Relaxed structures from a DFT study of these cases:
- MoOCl4 adsorbed on a full inhibitor layer of 3-hexyne (bound by hexyne → C6H9* + ½ H2; 3.3 per nm²) on bare Mo(110)
- the reaction MoOCl4 → MoCl4* + O* at a full inhibitor layer of 3-hexyne (bound by hexyne → C6H9* + ½ H2; 3.3 per nm²) on bare Mo(110)
- the reaction MoOCl4 → MoOCl3* + Cl* at a full inhibitor layer of 3-hexyne (bound by hexyne → C6H9* + ½ H2; 3.3 per nm²) on bare Mo(110)
- MoOCl4 adsorbed on a full inhibitor layer of 3-hexyne (bound by hexyne → C6H9* + ½ H2; 3.3 per nm²), less one molecule per cell, on bare Mo(110)
- the reaction MoOCl4 → MoOCl3* + Cl* at a full inhibitor layer of 3-hexyne (bound by hexyne → C6H9* + ½ H2; 3.3 per nm²), less one molecule per cell, on bare Mo(110)

They can include metastable forms and reference structures, such as a clean host or a free molecule. Learned potentials proposed many of the starting structures, and made any amorphous part.

A slab (C24Cl4H36Mo89O, net moment 1.9 μB), relaxed in r2SCAN+rVV10 with the first 44 atoms held:
154
Lattice="12.9631 0 0 -6.1003 11.8623 0 0 0 25" pbc="T T F"
Mo 6.482 0 6
Mo 9.15 0.539 6
Mo 11.819 1.078 6
Mo 1.525 1.618 6
Mo 4.194 2.157 6
Mo 6.863 2.696 6
Mo 9.532 3.235 6
Mo -0.762 3.774 6
Mo 1.906 4.314 6
Mo 4.575 4.853 6
Mo 7.244 5.392 6
Mo -3.05 5.931 6
Mo -0.381 6.47 6
Mo 2.288 7.01 6
Mo 4.957 7.549 6
Mo 7.625 8.088 6
Mo -2.669 8.627 6
Mo 0 9.166 6
Mo 2.669 9.706 6
Mo 5.338 10.245 6
Mo -4.957 10.784 6
Mo -2.288 11.323 6
Mo 0 0 8.223
Mo 2.669 0.539 8.223
Mo 5.338 1.078 8.223
Mo 8.007 1.618 8.223
Mo 10.676 2.157 8.223
Mo 0.381 2.696 8.223
Mo 3.05 3.235 8.223
Mo 5.719 3.774 8.223
Mo 8.388 4.314 8.223
Mo -1.906 4.853 8.223
Mo 0.763 5.392 8.223
Mo 3.431 5.931 8.223
Mo 6.1 6.47 8.223
Mo 8.769 7.01 8.223
Mo -1.525 7.549 8.223
Mo 1.144 8.088 8.223
Mo 3.813 8.627 8.223
Mo 6.482 9.166 8.223
Mo -3.813 9.706 8.223
Mo -1.144 10.245 8.223
Mo 1.525 10.784 8.223
Mo 4.194 11.323 8.223
Mo 9.151 0.529 10.428
Mo 11.829 1.065 10.401
Mo 6.853 2.704 10.407
Mo 1.893 4.326 10.431
Mo 2.268 7.011 10.445
Mo 7.636 8.068 10.436
Mo -2.696 8.653 10.407
Mo 0.032 9.199 10.44
Mo 6.49 -0.001 10.47
Mo 1.516 1.63 10.475
Mo 4.176 2.13 10.502
Mo 9.523 3.233 10.472
Mo -0.755 3.774 10.466
Mo 4.562 4.847 10.471
Mo 7.237 5.398 10.48
Mo 9.909 5.927 10.49
Mo -0.389 6.462 10.455
Mo 4.958 7.54 10.473
Mo 2.69 9.701 10.451
Mo 5.363 10.249 10.475
Mo -4.932 10.803 10.502
Mo -2.278 11.349 10.462
Mo -1.511 7.71 12.483
Mo -3.795 9.731 12.539
Mo 5.398 1.092 12.633
Mo 8.013 1.558 12.616
Mo 10.722 2.143 12.588
Mo 0.353 2.718 12.593
Mo 5.717 3.727 12.624
Mo 3.454 5.93 12.61
Mo 6.143 6.436 12.646
Mo 1.242 8.133 12.634
Mo 3.81 8.619 12.642
Mo 6.487 9.113 12.612
Mo -1.171 10.202 12.58
Mo 4.209 11.283 12.61
Mo 0.088 0.021 12.717
Mo 2.986 3.191 12.667
Mo 8.393 4.208 12.668
Mo 0.644 5.522 12.708
Mo 8.836 6.974 12.678
Mo 1.524 10.79 12.68
Mo -1.981 4.796 12.798
Mo 2.68 0.522 12.929
C -0.941 6.331 14.037
C 9.101 2.58 14.117
C 4.059 4.381 14.109
C -2.371 6.512 14.078
C 5.721 10.807 14.136
C 5.075 5.358 14.166
C 4.849 9.691 14.185
C 10.089 3.565 14.33
H 0.434 7.908 14.5
C 0.355 6.766 14.576
Cl -0.169 11.161 14.586
H 8.654 7.108 14.847
O 2.97 0.433 14.92
C 8.44 1.524 14.852
C 3.411 3.355 14.861
C 6.79 11.272 14.952
H 9.121 0.726 15.147
H 1.487 4.226 15.201
C -3.288 6.811 15.23
H 6.176 6.862 15.219
H 4.102 2.615 15.256
H 3.706 8.284 15.34
H 7.442 9.25 15.306
H -0.151 0.396 15.405
H 6.535 2.342 15.499
H -0.603 2.51 15.535
C 5.584 5.96 15.462
C 4.355 9.156 15.52
H -2.561 8.814 15.554
C 2.195 3.572 15.71
H 7.275 4.65 15.724
C 10.588 3.717 15.766
H 9.46 5.901 15.793
C 7.547 10.247 15.755
H -4.337 10.439 15.792
H 2.696 10.513 15.811
C 7.4 1.814 15.902
H 1.677 2.627 15.901
H -1.813 4.645 15.879
H 4.725 6.325 16.036
C 0.802 6.469 15.998
H 10.961 1.603 16.117
H 1.892 6.426 16.075
C -2.793 7.919 16.135
H 5.211 8.779 16.091
C 11.482 2.559 16.187
C 6.428 5.023 16.307
C 3.591 10.183 16.345
H 7.043 0.894 16.364
H 9.724 3.771 16.439
H 0.401 5.52 16.351
H 4.215 11.057 16.549
H 5.843 4.166 16.642
H -1.876 7.612 16.643
Mo 3.131 0.451 16.721
H 7.812 2.433 16.71
H 2.442 4.007 16.687
H 0.45 7.253 16.678
H 7.197 10.204 16.791
H -3.528 8.181 16.896
H -1.131 2.685 17.213
H 6.812 5.54 17.19
H 3.279 9.758 17.3
Cl -1.903 10.542 17.687
Cl 4.479 1.998 17.756
Cl 1.23 0.832 17.948

A slab (C24Cl4H36Mo89O), relaxed in r2SCAN+rVV10 with the first 44 atoms held:
154
Lattice="12.9631 0 0 -6.1003 11.8623 0 0 0 25" pbc="T T F"
Mo 6.482 0 6
Mo 9.15 0.539 6
Mo 11.819 1.078 6
Mo 1.525 1.618 6
Mo 4.194 2.157 6
Mo 6.863 2.696 6
Mo 9.532 3.235 6
Mo -0.762 3.774 6
Mo 1.906 4.314 6
Mo 4.575 4.853 6
Mo 7.244 5.392 6
Mo -3.05 5.931 6
Mo -0.381 6.47 6
Mo 2.288 7.01 6
Mo 4.957 7.549 6
Mo 7.625 8.088 6
Mo -2.669 8.627 6
Mo 0 9.166 6
Mo 2.669 9.706 6
Mo 5.338 10.245 6
Mo -4.957 10.784 6
Mo -2.288 11.323 6
Mo 0 0 8.223
Mo 2.669 0.539 8.223
Mo 5.338 1.078 8.223
Mo 8.007 1.618 8.223
Mo 10.676 2.157 8.223
Mo 0.381 2.696 8.223
Mo 3.05 3.235 8.223
Mo 5.719 3.774 8.223
Mo 8.388 4.314 8.223
Mo -1.906 4.853 8.223
Mo 0.763 5.392 8.223
Mo 3.431 5.931 8.223
Mo 6.1 6.47 8.223
Mo 8.769 7.01 8.223
Mo -1.525 7.549 8.223
Mo 1.144 8.088 8.223
Mo 3.813 8.627 8.223
Mo 6.482 9.166 8.223
Mo -3.813 9.706 8.223
Mo -1.144 10.245 8.223
Mo 1.525 10.784 8.223
Mo 4.194 11.323 8.223
Mo 9.166 0.546 10.416
Mo 11.823 1.075 10.423
Mo 6.872 2.718 10.393
Mo 1.893 4.31 10.41
Mo 2.269 6.99 10.437
Mo 7.636 8.078 10.446
Mo -2.671 8.633 10.405
Mo -2.292 11.324 10.435
Mo 1.508 1.623 10.487
Mo 4.183 2.144 10.483
Mo 9.536 3.242 10.48
Mo -0.765 3.779 10.458
Mo 4.56 4.849 10.482
Mo 7.252 5.404 10.487
Mo 9.916 5.918 10.498
Mo -0.377 6.459 10.451
Mo 4.96 7.552 10.479
Mo 0.022 9.17 10.458
Mo 2.672 9.7 10.467
Mo 5.337 10.263 10.476
Mo -4.971 10.792 10.492
Mo 0.375 11.839 10.463
Mo 5.389 1.164 12.536
Mo -1.509 7.665 12.509
Mo -3.76 9.657 12.532
Mo 7.999 1.533 12.611
Mo 10.667 2.167 12.583
Mo 0.404 2.748 12.6
Mo 5.748 3.719 12.647
Mo 3.445 5.899 12.614
Mo 6.121 6.4 12.631
Mo 3.814 8.575 12.626
Mo 1.58 10.809 12.577
Mo 12.89 0.041 12.709
Mo 3.052 3.222 12.693
Mo 8.369 4.228 12.686
Mo 0.645 5.453 12.662
Mo 1.218 8.074 12.672
Mo 6.535 9.068 12.746
Mo -1.212 10.23 12.697
Mo 4.263 11.248 12.665
Mo 2.633 0.421 12.804
Mo -2.023 4.818 12.842
Mo 8.846 6.962 12.762
O 8.126 8.549 14.038
C 9.055 2.551 14.125
C 4.108 4.4 14.148
C -0.889 6.263 14.064
C 5.107 5.394 14.182
C -2.281 6.563 14.246
C 4.766 9.625 14.169
C 10.022 3.557 14.356
C 5.733 10.654 14.439
Cl 4.45 0.175 14.519
Cl 0.487 9.804 14.539
Cl 1.069 1.258 14.645
C 0.442 6.459 14.631
Mo -4.902 10.573 14.594
C 8.427 1.449 14.835
H 0.658 7.531 14.784
H 3.166 8.325 14.825
C 3.777 3.226 14.9
H 9.147 0.679 15.106
H 4.675 2.623 15.058
H 6.305 6.832 15.237
C 3.931 9.009 15.279
C 5.674 5.957 15.475
H -3.466 7.839 15.483
H 6.606 2.331 15.588
C -2.888 6.923 15.6
H 2.542 10.642 15.558
H 7.305 4.561 15.699
H -0.99 2.237 15.847
C 10.443 3.756 15.81
H 2.059 5.592 15.758
C 0.977 5.714 15.831
C 6.25 10.874 15.779
C 7.381 1.635 15.901
H -1.83 4.593 15.88
H 0.527 4.723 15.893
H 9.349 6.151 15.876
H 4.542 8.34 15.883
H 1.881 3.378 15.99
H 6.9 0.684 16.139
C 2.924 3.131 16.145
H 4.841 6.343 16.074
H 12.336 0.031 16.151
C 3.196 10.016 16.156
C 6.491 4.975 16.3
C 11.104 2.534 16.435
H 9.554 4.025 16.394
H 10.426 1.681 16.486
H 2.974 2.111 16.532
H -1.173 7.915 16.477
H 6.634 8.847 16.474
Cl -3.472 10.446 16.488
H 5.875 4.146 16.651
C -1.911 7.156 16.745
H 3.892 10.679 16.666
H 7.827 2.024 16.829
H 0.757 6.245 16.763
H 3.313 3.799 16.925
H 2.587 9.505 16.905
C 6.313 9.818 16.865
H -1.386 6.248 17.04
H 6.923 5.473 17.172
H 11.44 2.763 17.449
H 5.367 9.662 17.391
H -2.461 7.531 17.61
H 7.051 10.12 17.607
